Computed properties of FrCs3Cl4 (Cmmm)

This crystal was derived from FrRb3Br4 (Cmmm; itself a constructed crystal) by replacing Rb by Cs, then replacing Br by Cl.

Structure relaxed by r2SCAN in our DFT code. Relaxed separately: the hybrid HSE06 (our DFT code), PBEsol (our DFT code) and the machine-learned potential PET-MAD-S 1.6.

Computing times, on virtual CPUs of a shared Intel Xeon server
Method | k-points | One run
r2SCAN (our DFT code) | 3×3×5 | 54 s on 1 CPU
PBEsol (our DFT code) | 3×3×5 | 54 s on 1 CPU
MS2 (VASP) | 3×3×5 | not given
HSE06 (our DFT code) | 2×2×3 | 75 s on 1 CPU
HSEsol (our DFT code) | 2×2×3 | 79 s on 1 CPU
PET-MAD-S 1.6 | n/a | under 1 s on 1 CPU
One run is the wall time to compute the 8-atom cell from scratch, at fixed geometry with those k-points, plus any analysis of its bands, orbitals and charges, which differs between methods. Semilocal runs correct the energies, forces and stresses of HSE06 (our DFT code) and HSEsol (our DFT code) for a coarse k-mesh, and a single run's time leaves them out.

The HSE06 k-mesh is coarse, which can put its gap about 0.05 eV off.

The crystal is orthorhombic (Cmmm). Its primitive cell in fractional coordinates:
a, b, c = 8.631, 8.631, 4.981 Å; α, β, γ = 90°, 90°, 109.46°
Cl 0.2544 0.2544 0.5
Cl 0.7456 0.7456 0.5
Cl 0.7478 0.2522 0
Cl 0.2522 0.7478 0
Cs 0.5 0.5 0
Cs 0 0.5 0.5
Cs 0.5 0 0.5
Fr 0 0 0

Fr has 6 Cl at 3.55 Å; Cs has 6 Cl at 3.49 to 3.52 Å.

Band gap (eV): r2SCAN gives 5.25, HSE06 gives 5.89, PBEsol gives 4.65
Formation energy (eV/atom): r2SCAN gives −2.228, HSE06 gives −2.073, PBEsol gives −2.001, PET-MAD-S 1.6 gives −2.221
Volume per atom (Å³): r2SCAN gives 43.73, HSE06 gives 44.36, PBEsol gives 41.65, PET-MAD-S 1.6 gives 43.39
Mean static permittivity: r2SCAN gives 5.5, PBEsol gives 6.2
Bulk modulus (GPa): HSE06 gives 13, PBEsol gives 15, PET-MAD-S 1.6 gives 14
Harmonic-mean electron mass (m_e): r2SCAN gives 0.408, HSE06 gives 0.405, PBEsol gives 0.387
Mean electronic permittivity: r2SCAN gives 2.34, PBEsol gives 2.53
Shear modulus (GPa): HSE06 gives 6, PBEsol gives 7, PET-MAD-S 1.6 gives 6

In r2SCAN the gap is nearly direct; the valence edge is mainly Cl p; the conduction edge is mainly Cs s and Fr s.

At 0 K, r2SCAN finds no imaginary vibration at the zone centre, though PET-MAD-S 1.6 finds a vibration that is very soft or unstable.